Relaxed point defects in Sr3MoO6 (R-3)

Each is one defect in a periodic cell, named by the atoms that it adds and removes. Nearby atoms may have rearranged, and its site needn't be the most stable one. Unless it was free, the lattice is the bulk crystal's, which may come from another functional.

One interstitial Na atom (Mo16NaO96Sr48, charge +1), relaxed in r2SCAN:
161
Lattice="9.818 5.6684 7.6325 -9.818 5.6684 7.6325 0 -11.3368 7.6325" pbc="T T T"
Mo 0.001 0 0.118
Na 0 0 3.098
Mo -0.002 -5.69 3.845
Mo -4.926 2.848 3.843
Mo 4.929 2.844 3.843
O -0.979 -1.27 4.665
O 1.591 -0.212 4.665
O -0.611 1.484 4.668
O 0.959 -4.442 4.965
O -4.325 1.391 4.962
O 3.367 3.052 4.963
Sr 2.461 -2.488 5.284
Sr -3.385 -0.885 5.282
Sr 0.926 3.377 5.282
Mo 0.001 0.002 5.87
Sr -0.927 -3.38 6.179
Sr 3.391 0.889 6.178
Sr -2.466 2.495 6.178
O -3.354 -3.044 6.525
O 4.315 -1.38 6.525
O -0.96 4.428 6.526
O 0.62 -1.496 6.837
O -1.605 0.213 6.838
O 0.986 1.287 6.838
Mo -4.908 -2.819 7.654
Mo 4.896 -2.839 7.653
Mo 0.013 5.661 7.654
O -0.998 -6.876 8.455
O 1.603 -5.866 8.507
O -0.615 -4.117 8.505
O -5.881 1.546 8.507
O 3.875 1.527 8.504
O -3.259 2.594 8.504
O 6.455 2.574 8.455
O -5.456 4.304 8.455
O 4.279 4.322 8.507
O -4.328 -4.265 8.793
O 3.348 -2.618 8.785
O -3.942 -1.588 8.786
O 5.859 -1.613 8.792
O 0.595 4.209 8.786
O -1.53 5.883 8.793
O 0.947 -10.119 8.972
O -9.236 4.241 8.971
O 8.291 5.878 8.972
Sr -3.421 -6.514 9.106
Sr 7.353 0.294 9.107
Sr -3.93 6.221 9.106
Sr 2.457 -8.154 9.157
Sr 0.928 -2.285 9.16
Sr -2.443 0.341 9.161
Sr 1.517 1.947 9.161
Sr -8.289 1.951 9.157
Sr 5.835 6.205 9.157
Mo 0.004 -5.61 9.555
Mo -4.861 2.803 9.555
Mo 4.858 2.81 9.555
Sr -1.01 -8.833 9.937
Sr 8.155 3.543 9.94
Sr -7.144 5.292 9.94
Sr 3.387 -4.777 10.017
Sr -2.469 -3.168 10.019
Sr 3.98 -0.553 10.019
Sr -5.831 -0.543 10.018
Sr -1.51 3.725 10.019
Sr 2.445 5.323 10.017
O -3.392 -8.685 10.324
O 9.22 1.406 10.325
O -5.825 7.282 10.324
O 4.334 -7.041 10.359
O -0.964 -1.233 10.375
O -8.265 -0.231 10.36
O 1.55 -0.217 10.375
O -0.586 1.453 10.375
O 3.933 7.275 10.359
O 0.599 -7.124 10.627
O -1.609 -5.444 10.621
O 0.988 -4.353 10.637
O -4.264 1.322 10.636
O 5.521 1.33 10.621
O -6.469 3.044 10.628
O 3.277 3.034 10.637
O -3.911 4.117 10.621
O 5.87 4.082 10.627
Mo 0 0.001 11.509
O -5.918 -4.114 12.334
O 3.926 -4.122 12.329
O 6.523 -3.068 12.334
O -3.315 -3.044 12.322
O -5.533 -1.337 12.33
O 4.294 -1.349 12.321
O -0.977 4.394 12.321
O 1.608 5.462 12.33
O -0.604 7.184 12.334
O -3.941 -7.264 12.602
O 5.892 -7.262 12.612
O -9.236 -1.472 12.613
O 0.589 -1.451 12.631
O -1.552 0.217 12.631
O 8.263 0.22 12.603
O 0.963 1.238 12.63
O -4.321 7.047 12.603
O 3.344 8.735 12.612
Sr -2.439 -5.316 12.933
Sr 5.825 0.546 12.933
Sr -3.384 4.772 12.933
Sr 7.376 -5.32 12.981
Sr -8.296 -3.727 12.98
Sr 1.535 -3.719 12.958
Sr -3.988 0.532 12.958
Sr 2.455 3.189 12.958
Sr 0.921 9.049 12.979
Mo -4.913 -2.83 13.395
Mo 4.908 -2.839 13.394
Mo 0.005 5.671 13.395
Sr -5.814 -6.2 13.81
Sr 3.988 -6.211 13.832
Sr -1.528 -1.951 13.845
Sr 8.277 -1.934 13.81
Sr -7.374 -0.347 13.832
Sr 2.455 -0.345 13.844
Sr -0.927 2.301 13.845
Sr 3.386 6.562 13.832
Sr -2.463 8.137 13.81
O 1.556 -5.896 14.154
O -0.582 -4.219 14.166
O -5.884 1.602 14.154
O 3.947 1.607 14.165
O -3.364 2.616 14.165
O 4.329 4.297 14.154
O -8.264 -5.889 14.308
O 9.232 -4.211 14.31
O -0.967 10.101 14.309
O -4.287 -4.334 14.447
O 5.898 -1.546 14.447
O -1.61 5.882 14.447
O 5.535 -4.338 14.468
O -6.524 -2.623 14.469
O 3.312 -2.62 14.464
O -3.926 -1.557 14.464
O 0.615 4.18 14.464
O 0.99 6.963 14.468
O -0.978 -1.286 16.158
O 1.604 -0.203 16.158
O -0.625 1.493 16.159
O 0.982 -4.44 16.41
O -4.336 1.372 16.409
O 3.356 3.071 16.41
Sr 2.454 -2.479 16.77
Sr -3.374 -0.884 16.769
Sr 0.921 3.366 16.769
Mo 0 0.002 17.225
Sr -0.9 -3.378 17.652
Sr 3.377 0.911 17.653
Sr -2.477 2.471 17.652
O -3.332 -3.043 17.993
O 4.303 -1.362 17.993
O -0.97 4.408 17.994
O 0.618 -1.495 18.299
O -1.604 0.215 18.3
O 0.988 1.284 18.3

One interstitial Zn atom (Mo6O36Sr18Zn, charge +2), loosely relaxed in r2SCAN:
61
Lattice="4.909 -8.5026 0 -4.909 -8.5026 0 0 0 -11.4488" pbc="T T T"
Mo -0.014 -16.974 -11.291
O -1.051 -12.553 -10.706
O 1.565 -11.623 -10.72
O -0.543 -9.818 -10.721
O 3.417 -8.26 -9.969
Sr 0.99 -7.903 -10.001
O -3.997 -7.309 -9.952
Sr -2.461 -5.395 -9.996
Sr 1.439 -3.653 -9.998
O 0.541 -1.363 -9.913
Mo -0.009 -11.328 -9.657
Sr 3.186 -10.648 -9.182
Sr -2.179 -8.884 -9.181
Sr -1.032 -14.433 -9.143
O -0.913 -6.901 -8.776
O 1.522 -5.805 -8.783
O -0.644 -4.242 -8.773
O -1.598 -11.168 -8.553
O 0.917 -10.021 -8.557
O 0.657 -12.776 -8.548
Zn -4.893 -8.529 -8.301
Mo -0.008 -5.651 -7.646
O -0.592 -15.552 -6.885
O 3.947 -9.716 -6.905
O -3.365 -8.694 -6.897
O 0.593 -7.108 -6.516
O -1.561 -5.444 -6.508
O 0.955 -4.408 -6.515
Sr 0.925 -13.6 -6.26
Sr -2.444 -10.983 -6.262
Sr 1.51 -9.383 -6.269
Mo -0.01 -16.98 -5.558
Sr -1.498 -7.594 -5.316
Sr 2.416 -5.969 -5.312
Sr -0.941 -3.386 -5.317
O -0.962 -12.555 -5.001
O 1.54 -11.535 -5.002
O -0.592 -9.875 -5.002
O 0.616 -1.471 -4.662
O 3.302 -8.28 -4.65
O -3.934 -7.206 -4.648
Mo -0.006 -11.322 -3.889
O -1.028 -6.915 -2.998
O 1.605 -5.91 -2.994
O -0.59 -4.131 -2.995
O 0.569 -12.799 -2.741
O -1.573 -11.081 -2.742
O 0.984 -10.087 -2.741
Sr 2.434 -8.139 -2.294
Sr -3.37 -6.528 -2.295
Sr 0.921 -2.292 -2.299
Mo -0.004 -5.652 -1.935
Sr -1.546 -13.234 -1.528
Sr 2.425 -11.695 -1.535
Sr -0.899 -9.031 -1.534
O -0.588 -15.529 -0.877
O 0.63 -7.148 -0.874
O -1.614 -5.458 -0.872
O 0.97 -4.352 -0.876
O 3.935 -9.731 -0.842
O -3.356 -8.716 -0.841

One interstitial Zn atom (Mo6O36Sr18Zn, atomic moments summing to 1.8 μB), loosely relaxed in r2SCAN:
61
Lattice="4.909 -8.5026 0 -4.909 -8.5026 0 0 0 -11.4488" pbc="T T T"
Mo -4.905 -8.496 -11.282
O -1.056 -12.539 -10.716
O 1.566 -11.635 -10.713
O -0.527 -9.823 -10.713
Sr 1.003 -7.928 -10.002
Sr -2.469 -5.412 -10.012
Sr 1.436 -3.652 -10.012
O 3.389 -8.283 -9.907
O -3.969 -7.301 -9.882
O 0.555 -1.396 -9.922
Mo -0.005 -11.334 -9.645
Sr -1.031 -14.459 -9.182
Sr 3.214 -10.636 -9.181
Sr -2.208 -8.895 -9.185
O -0.905 -6.912 -8.795
O 1.518 -5.811 -8.807
O -0.643 -4.256 -8.793
O 0.662 -12.789 -8.554
O -1.597 -11.195 -8.55
O 0.918 -10.038 -8.537
Zn 0.007 -16.966 -8.261
Mo -0.003 -5.664 -7.658
O -0.649 -15.492 -6.913
O 3.944 -9.749 -6.911
O -3.289 -8.716 -6.922
O 0.588 -7.124 -6.541
O -1.56 -5.451 -6.534
O 0.965 -4.437 -6.528
Sr 0.919 -13.627 -6.265
Sr -2.47 -10.981 -6.238
Sr 1.545 -9.371 -6.218
Mo -4.898 -8.486 -5.562
Sr -1.508 -7.618 -5.351
Sr 2.44 -6.04 -5.317
Sr -0.924 -3.382 -5.321
O -0.965 -12.575 -5.001
O 1.551 -11.559 -5.006
O -0.583 -9.89 -4.999
O -3.906 -7.159 -4.682
O 3.246 -8.33 -4.598
O 0.608 -1.559 -4.627
Mo 0.004 -11.343 -3.884
O -1.009 -6.943 -3.013
O 1.628 -5.925 -2.984
O -0.588 -4.175 -3.004
O 0.579 -12.816 -2.749
O -1.553 -11.108 -2.75
O 0.992 -10.123 -2.739
Sr 2.493 -8.186 -2.273
Sr -3.385 -6.58 -2.303
Sr 0.918 -2.271 -2.302
Mo 0.01 -5.68 -1.95
Sr -1.531 -13.256 -1.528
Sr 2.45 -11.728 -1.524
Sr -0.903 -9.043 -1.534
O -3.319 -8.723 -0.998
O -0.553 -15.488 -0.867
O 3.938 -9.812 -0.895
O 0.633 -7.177 -0.873
O -1.598 -5.488 -0.872
O 0.981 -4.392 -0.872

One interstitial Zn atom (Mo6O36Sr18Zn, charge +1, atomic moments summing to 0.9 μB), loosely relaxed in r2SCAN:
61
Lattice="4.909 -8.5026 0 -4.909 -8.5026 0 0 0 -11.4488" pbc="T T T"
Mo -0.006 -16.979 -11.281
O -1.054 -12.54 -10.706
O 1.564 -11.622 -10.715
O -0.536 -9.814 -10.715
O 3.405 -8.261 -9.969
Sr 0.995 -7.904 -10.005
O -3.981 -7.288 -9.951
Sr -2.459 -5.389 -9.999
Sr 1.442 -3.649 -9.999
O 0.549 -1.376 -9.91
Mo -0.009 -11.325 -9.646
Sr -1.027 -14.444 -9.16
Sr 3.198 -10.634 -9.186
Sr -2.189 -8.877 -9.18
O -0.907 -6.897 -8.783
O 1.523 -5.803 -8.788
O -0.641 -4.239 -8.775
O 0.656 -12.775 -8.546
O -1.596 -11.165 -8.545
O 0.92 -10.019 -8.548
Zn -4.889 -8.508 -8.286
Mo -0.006 -5.649 -7.646
O -0.611 -15.527 -6.905
O 3.944 -9.732 -6.911
O -3.334 -8.696 -6.905
O 0.588 -7.108 -6.518
O -1.56 -5.439 -6.514
O 0.959 -4.413 -6.516
Sr 0.919 -13.614 -6.253
Sr 1.528 -9.377 -6.251
Sr -2.457 -10.971 -6.245
Mo -0.004 -16.98 -5.565
Sr -1.514 -7.597 -5.32
Sr 2.434 -5.99 -5.316
Sr -0.936 -3.371 -5.317
O -0.966 -12.554 -5.001
O 1.541 -11.541 -4.998
O -0.589 -9.873 -4.997
O -3.923 -7.176 -4.655
O 3.274 -8.283 -4.64
O 0.611 -1.497 -4.641
Mo -0.007 -11.325 -3.879
O -1.031 -6.924 -2.997
O 1.601 -5.906 -2.997
O -0.594 -4.139 -3
O 0.567 -12.799 -2.736
O -1.572 -11.088 -2.74
O 0.977 -10.093 -2.736
Sr 2.464 -8.15 -2.294
Sr -3.397 -6.554 -2.291
Sr 0.908 -2.269 -2.293
Mo -0.007 -5.656 -1.94
Sr -1.55 -13.25 -1.525
Sr 2.434 -11.69 -1.532
Sr -0.908 -9.03 -1.53
O -0.604 -15.515 -0.896
O 3.922 -9.746 -0.884
O -3.333 -8.723 -0.857
O 0.625 -7.153 -0.875
O -1.621 -5.457 -0.874
O 0.966 -4.36 -0.87

One interstitial C atom (CMo6O36Sr18, charge +2), loosely relaxed in r2SCAN:
61
Lattice="4.909 -8.5026 0 -4.909 -8.5026 0 0 0 -11.4488" pbc="T T T"
O 1.457 -11.613 -10.796
O -1.075 -12.585 -10.584
O -0.711 -9.771 -10.617
O 3.348 -8.038 -10.412
O -3.929 -7.126 -10.369
O 0.61 -1.303 -10.383
Sr 0.863 -7.839 -10.037
Sr -2.447 -5.212 -9.909
Sr 1.527 -3.582 -9.924
Sr 3.185 -10.313 -9.754
Mo -0.064 -11.278 -9.606
Sr -0.945 -14.632 -9.064
Sr -2.518 -8.782 -9.044
O 1.047 -9.976 -8.681
O -0.952 -6.763 -8.723
O 1.482 -5.774 -8.699
O 0.615 -12.745 -8.49
O -1.561 -11.046 -8.463
O -0.616 -3.727 -8.458
C -0.041 -2.709 -7.772
Mo 0.115 -5.89 -7.408
O -0.908 -1.913 -7.232
O -0.52 -15.632 -6.771
O -3.256 -8.694 -6.669
O 0.68 -7.331 -6.487
O -1.474 -5.578 -6.43
Sr 1.613 -9.652 -6.349
O 0.989 -4.648 -6.308
Sr 0.981 -13.593 -6.246
Sr -2.489 -11.082 -6.217
Mo -4.718 -8.392 -5.532
Sr 2.572 -6.099 -5.158
O -0.515 -9.968 -5.099
Sr -1.422 -7.732 -5.122
Sr -0.915 -3.549 -5.107
O -0.923 -12.634 -5.013
O 1.608 -11.64 -4.944
O 3.344 -8.489 -4.813
O 0.577 -1.542 -4.706
O -3.883 -7.193 -4.496
Mo -0.017 -11.359 -3.865
O -0.976 -6.907 -2.929
O 1.637 -5.877 -2.938
O -0.586 -4.159 -2.873
O -1.578 -11.106 -2.79
O 0.933 -10.098 -2.768
O 0.558 -12.781 -2.716
Sr 2.463 -8.191 -2.375
Sr 0.908 -2.279 -2.279
Sr -3.27 -6.429 -2.224
Mo 0.06 -5.663 -1.818
Sr 2.432 -11.677 -1.576
Sr -1.513 -13.258 -1.452
Sr -0.924 -9.059 -1.482
O -0.555 -15.529 -1.283
O -3.368 -8.656 -1.196
O 3.884 -9.721 -1.015
O 0.654 -7.213 -0.872
O 1.031 -4.391 -0.771
O -1.517 -5.426 -0.726
Mo 0.041 -16.852 -0.054

One interstitial C atom (CMo6O36Sr18, charge +4), loosely relaxed in r2SCAN:
61
Lattice="4.909 -8.5026 0 -4.909 -8.5026 0 0 0 -11.4488" pbc="T T T"
O 1.335 -11.68 -10.901
O -1.119 -12.672 -10.565
O -0.779 -9.807 -10.604
O 3.329 -7.977 -10.513
O -4.003 -7.257 -10.356
Sr 0.785 -7.828 -10.059
Sr 3.001 -10.285 -10.044
Sr -2.511 -5.237 -9.955
Sr 1.507 -3.754 -9.959
Mo -0.129 -11.338 -9.612
Sr -0.969 -14.664 -8.977
Sr -2.462 -8.779 -8.992
O 0.422 -1.726 -8.931
O 1.047 -10.025 -8.743
O -0.979 -6.727 -8.722
O 1.456 -5.841 -8.74
O 0.606 -12.758 -8.503
O -1.624 -11.105 -8.473
O -0.771 -3.563 -8.521
C -0.342 -2.389 -8.108
Mo 0.119 -5.929 -7.389
O -0.776 -1.851 -7.036
O -0.47 -15.633 -6.762
O -3.194 -8.707 -6.639
O 0.719 -7.326 -6.458
O 1.012 -4.565 -6.485
Sr 1.663 -9.657 -6.399
O -1.429 -5.602 -6.4
Sr 1.027 -13.603 -6.246
Sr -2.409 -11.054 -6.154
Mo -4.681 -8.4 -5.528
Sr 2.617 -6.065 -5.2
O -0.434 -9.964 -5.131
Sr -1.387 -7.757 -5.1
Sr -0.856 -3.548 -5.147
O -0.876 -12.621 -5.022
O 1.659 -11.627 -4.944
O 3.372 -8.48 -4.819
O 0.619 -1.539 -4.678
O -3.85 -7.202 -4.492
Mo 0.046 -11.35 -3.898
O 1.665 -5.854 -2.966
O -0.921 -6.934 -2.92
O -0.57 -4.176 -2.899
O -1.55 -11.061 -2.844
O 0.601 -12.784 -2.741
O 0.964 -10.104 -2.745
Sr 2.368 -8.174 -2.513
Sr -3.169 -6.398 -2.306
Sr 0.945 -2.285 -2.339
Mo 0.097 -5.654 -1.835
Sr 2.46 -11.702 -1.64
O -0.565 -15.438 -1.458
Sr -1.495 -13.147 -1.496
Sr -0.9 -9.078 -1.466
O -3.404 -8.692 -1.026
O 0.707 -7.197 -0.887
O 4.023 -9.743 -0.831
O 1.05 -4.342 -0.813
O -1.487 -5.425 -0.734
Mo -0.084 -16.619 -0.23

One interstitial C atom (CMo6O36Sr18), loosely relaxed in r2SCAN:
61
Lattice="4.909 -8.5026 0 -4.909 -8.5026 0 0 0 -11.4488" pbc="T T T"
O 1.601 -11.596 -10.66
O -0.976 -12.652 -10.599
O -0.607 -9.873 -10.632
O 0.602 -1.497 -10.526
O 3.338 -8.278 -10.448
O -3.966 -7.275 -10.395
Sr 0.911 -7.989 -9.985
Sr -2.475 -5.347 -10.006
Sr 1.569 -3.772 -9.959
Mo 0.008 -11.391 -9.564
Sr 3.416 -10.471 -9.264
Sr -2.487 -8.9 -9.253
Sr -0.881 -14.916 -8.918
O 1.551 -5.938 -8.752
O -0.584 -4.258 -8.819
O -1.003 -6.936 -8.747
O 0.631 -12.869 -8.495
O -1.573 -11.117 -8.474
O 1.056 -10.089 -8.529
Mo -0.02 -5.68 -7.661
C 0.037 -0.405 -7.531
O -3.51 -8.971 -7.016
O -0.759 -1.459 -6.92
O -0.731 -15.173 -6.503
O 0.578 -7.132 -6.513
O -1.539 -5.441 -6.497
O 0.94 -4.417 -6.54
Sr 1.494 -9.41 -6.252
Sr -2.45 -11.016 -6.167
Sr 0.941 -13.515 -6.143
Mo -0.1 -16.83 -5.594
Sr -1.468 -7.597 -5.255
Sr 2.33 -5.934 -5.216
Sr -0.893 -3.359 -5.246
O -0.578 -9.861 -4.995
O -0.979 -12.519 -4.903
O 1.58 -11.483 -4.931
O 3.161 -8.301 -4.688
O -3.803 -7.155 -4.711
O 0.596 -1.385 -4.609
Mo -0.002 -11.295 -3.807
O -0.94 -6.93 -2.991
O -0.594 -4.16 -2.969
O 1.631 -5.851 -2.909
O 0.603 -12.761 -2.714
O -1.539 -11.083 -2.68
O 0.94 -10.068 -2.672
Sr -3.343 -6.518 -2.383
Sr 2.413 -8.131 -2.338
Sr 0.938 -2.272 -2.35
Mo 0.015 -5.641 -1.867
Sr -1.499 -13.266 -1.461
Sr 2.461 -11.661 -1.507
Sr -0.932 -9.012 -1.464
O -0.567 -15.536 -1.254
O 3.928 -9.71 -1.236
O -3.344 -8.674 -1.215
O 0.593 -7.149 -0.811
O -1.61 -5.435 -0.85
O 0.996 -4.379 -0.811
Mo -0.01 -16.98 -0.098

One interstitial C atom (CMo6O36Sr18, charge +1, atomic moments summing to 0.9 μB), loosely relaxed in r2SCAN:
61
Lattice="4.909 -8.5026 0 -4.909 -8.5026 0 0 0 -11.4488" pbc="T T T"
O 1.469 -11.653 -10.793
O -1.074 -12.616 -10.58
O -0.709 -9.824 -10.635
O 3.35 -8.026 -10.415
O -3.935 -7.121 -10.377
O 0.61 -1.303 -10.412
Sr 0.821 -7.842 -9.999
Sr -2.395 -5.256 -9.859
Sr 1.543 -3.564 -9.929
Sr 3.18 -10.311 -9.805
Mo -0.047 -11.307 -9.609
Sr -0.965 -14.626 -9.055
Sr -2.503 -8.812 -9.024
O 1.069 -10.01 -8.699
O -0.997 -6.924 -8.745
O 1.456 -5.73 -8.736
O 0.624 -12.78 -8.489
O -0.627 -3.682 -8.492
O -1.528 -11.071 -8.447
C -0.036 -2.662 -7.808
Mo 0.095 -5.802 -7.446
O -0.909 -1.879 -7.231
O -0.523 -15.638 -6.764
O -3.263 -8.694 -6.661
O 0.678 -7.317 -6.469
O -1.513 -5.521 -6.469
Sr 1.576 -9.599 -6.362
Sr 0.975 -13.586 -6.234
Sr -2.503 -11.095 -6.211
O 1.017 -4.587 -6.186
Mo -4.71 -8.387 -5.528
Sr -1.378 -7.684 -5.193
Sr 2.505 -6.105 -5.175
O -0.537 -9.965 -5.074
Sr -0.895 -3.541 -5.119
O -0.918 -12.64 -4.99
O 1.599 -11.618 -4.943
O 3.361 -8.508 -4.81
O 0.592 -1.523 -4.687
O -3.883 -7.177 -4.499
Mo -0.015 -11.36 -3.873
O -0.973 -6.91 -2.934
O 1.646 -5.882 -2.909
O -0.592 -4.168 -2.871
O -1.578 -11.112 -2.771
O 0.939 -10.099 -2.753
O 0.571 -12.785 -2.707
Sr 2.462 -8.202 -2.377
Sr 0.91 -2.279 -2.277
Sr -3.264 -6.429 -2.22
Mo 0.065 -5.668 -1.817
Sr 2.431 -11.691 -1.57
Sr -1.495 -13.263 -1.455
Sr -0.92 -9.064 -1.491
O -0.556 -15.539 -1.302
O -3.365 -8.657 -1.203
O 3.864 -9.73 -1.013
O 0.649 -7.22 -0.86
O 1.039 -4.38 -0.775
O -1.508 -5.435 -0.714
Mo 0.048 -16.838 -0.046

One interstitial C atom (CMo6O36Sr18, charge +3, atomic moments summing to 0.7 μB), loosely relaxed in r2SCAN:
61
Lattice="4.909 -8.5026 0 -4.909 -8.5026 0 0 0 -11.4488" pbc="T T T"
O 1.404 -11.622 -10.824
O -1.069 -12.603 -10.581
O -0.715 -9.761 -10.594
O 3.337 -8.014 -10.416
O -3.936 -7.133 -10.349
O 0.577 -1.305 -10.278
Sr 0.858 -7.825 -10.043
Sr 1.558 -3.592 -10.027
Sr 3.123 -10.283 -9.876
Sr -2.508 -5.23 -9.95
Mo -0.085 -11.281 -9.594
Sr -2.497 -8.761 -9.052
Sr -0.952 -14.633 -9.042
O 1.05 -9.992 -8.673
O -0.954 -6.736 -8.72
O 1.468 -5.76 -8.707
O -0.649 -3.755 -8.609
O 0.61 -12.724 -8.48
O -1.625 -11.056 -8.475
C -0.257 -2.823 -7.837
Mo 0.118 -5.911 -7.414
O -0.928 -1.967 -7.252
O -0.502 -15.612 -6.744
O -3.279 -8.709 -6.671
O 0.697 -7.299 -6.451
O -1.461 -5.543 -6.446
O 0.953 -4.534 -6.413
Sr 1.578 -9.631 -6.329
Sr 0.987 -13.578 -6.24
Sr -2.426 -11.047 -6.167
Mo -4.705 -8.357 -5.499
Sr 2.571 -6.054 -5.171
O -0.505 -9.943 -5.074
Sr -1.416 -7.713 -5.104
O -0.911 -12.614 -5.015
O 1.62 -11.619 -4.953
Sr -0.915 -3.56 -5.044
O 3.351 -8.468 -4.817
O 0.564 -1.538 -4.713
O -3.853 -7.179 -4.465
Mo 0.009 -11.36 -3.844
O 1.648 -5.894 -2.952
O -0.966 -6.913 -2.914
O -0.573 -4.169 -2.853
O -1.556 -11.114 -2.782
O 0.957 -10.11 -2.754
O 0.586 -12.797 -2.734
Sr 2.485 -8.201 -2.377
Sr 0.927 -2.285 -2.28
Sr -3.246 -6.449 -2.185
Mo 0.084 -5.682 -1.818
Sr 2.449 -11.698 -1.579
Sr -1.482 -13.281 -1.463
Sr -0.901 -9.076 -1.469
O -0.531 -15.558 -1.27
O -3.35 -8.692 -1.133
O 3.895 -9.746 -0.964
O 0.681 -7.222 -0.875
O 1.072 -4.394 -0.803
O -1.484 -5.432 -0.707
Mo 0.052 -16.858 -0.03

One interstitial S atom (Mo6O36SSr18, charge -2), loosely relaxed in r2SCAN:
61
Lattice="4.909 -8.5026 0 -4.909 -8.5026 0 0 0 -11.4488" pbc="T T T"
O 0.663 -1.569 -10.801
O 1.661 -11.676 -10.665
O -0.62 -9.968 -10.603
O -1.02 -12.697 -10.533
O 3.382 -8.327 -10.411
O -3.929 -7.396 -10.322
Sr 0.922 -8.061 -9.979
Sr -2.439 -5.49 -10.023
Sr 1.493 -3.926 -10.026
Mo 0.068 -11.434 -9.508
Sr 3.399 -10.53 -9.322
Sr -0.903 -14.824 -9.063
Sr -2.489 -9.013 -9.089
O -0.635 -4.516 -8.848
O -0.965 -7.154 -8.689
O 1.563 -6.052 -8.732
O 0.742 -12.994 -8.553
O 1.178 -10.1 -8.56
O -1.176 -11.148 -8.201
S 0.751 -2.314 -7.982
Mo -0.026 -5.797 -7.616
O -0.674 -15.31 -6.712
O 3.788 -9.43 -6.747
O -3.35 -8.481 -6.666
O -1.577 -5.463 -6.505
O 0.94 -4.629 -6.477
O 0.521 -7.24 -6.41
Sr 0.926 -13.569 -6.171
Sr 1.469 -9.385 -6.205
Sr -2.415 -10.964 -5.999
Mo -0.047 -16.866 -5.679
Sr -0.869 -3.268 -5.485
Sr -1.586 -7.565 -5.233
Sr 2.428 -6.019 -5.247
O -0.938 -12.546 -4.857
O 1.573 -11.507 -4.89
O -0.572 -9.828 -4.861
O 0.572 -1.421 -4.652
O -3.983 -7.012 -4.584
O 3.265 -8.175 -4.532
Mo 0.022 -11.29 -3.767
O -0.624 -4.173 -3.073
O -0.975 -6.947 -2.962
O 1.612 -5.834 -2.947
O -1.577 -11.076 -2.663
O 0.578 -12.709 -2.597
O 0.939 -10.058 -2.61
Sr -3.395 -6.458 -2.379
Sr 0.894 -2.252 -2.372
Sr 2.411 -8.09 -2.318
Mo -0.014 -5.626 -1.946
Sr 2.483 -11.649 -1.492
Sr -1.529 -13.236 -1.438
Sr -0.96 -9.011 -1.433
O 3.885 -9.675 -1.282
O -3.357 -8.61 -1.32
O -0.577 -15.488 -1.177
O -1.609 -5.399 -0.875
O 0.952 -4.329 -0.9
O 0.576 -7.112 -0.802
Mo -4.884 -8.512 -0.106

One interstitial S atom (Mo6O36SSr18), loosely relaxed in r2SCAN:
61
Lattice="4.909 -8.5026 0 -4.909 -8.5026 0 0 0 -11.4488" pbc="T T T"
O 1.388 -11.772 -10.816
O -0.71 -9.909 -10.555
O -1.103 -12.742 -10.499
O 0.665 -1.468 -10.539
O 3.357 -8.241 -10.392
O -3.957 -7.317 -10.268
Sr 0.886 -8.03 -9.925
Sr -2.484 -5.429 -9.936
Sr 3.247 -10.598 -9.835
Sr 1.51 -3.747 -9.844
Mo -0.064 -11.434 -9.547
Sr -2.58 -8.951 -8.971
Sr -0.934 -14.836 -8.933
O -0.588 -4.439 -8.825
O -0.999 -7.061 -8.68
O 1.564 -5.999 -8.734
O 1.115 -10.192 -8.627
O 0.633 -12.897 -8.488
O -1.566 -11.168 -8.376
Mo 0.006 -5.784 -7.621
S -0.342 -2.16 -7.469
O 4.067 -9.092 -7.135
O -3.205 -8.609 -6.579
O -0.521 -15.251 -6.54
O 0.656 -7.249 -6.503
O 0.983 -4.564 -6.483
O -1.501 -5.537 -6.439
Sr 1.682 -9.492 -6.311
Sr 1.016 -13.468 -6.168
Sr -2.529 -10.991 -6.106
Mo -4.759 -8.248 -5.517
Sr -1.376 -7.633 -5.186
Sr 2.45 -6.008 -5.214
Sr -0.871 -3.602 -5.087
O -0.504 -9.901 -5.026
O -0.951 -12.527 -4.941
O 1.642 -11.509 -4.847
O 3.353 -8.252 -4.631
O 0.49 -1.412 -4.623
O -3.773 -7.059 -4.517
Mo -0.018 -11.289 -3.825
O -0.936 -6.93 -2.886
O 1.634 -5.866 -2.884
O -0.578 -4.168 -2.831
O 0.553 -12.771 -2.706
O -1.583 -11.07 -2.714
O 0.905 -10.061 -2.646
Sr 2.452 -8.163 -2.332
Sr -3.302 -6.454 -2.255
Sr 0.905 -2.282 -2.253
Mo 0.058 -5.682 -1.77
Sr 2.414 -11.706 -1.582
Sr -1.496 -13.248 -1.41
Sr -0.95 -9.048 -1.395
O -0.556 -15.536 -1.193
O -3.38 -8.65 -1.232
O 3.864 -9.762 -1.071
O 0.634 -7.197 -0.757
O -1.562 -5.444 -0.739
O 1.032 -4.4 -0.733
Mo 0.028 -16.947 -0.033
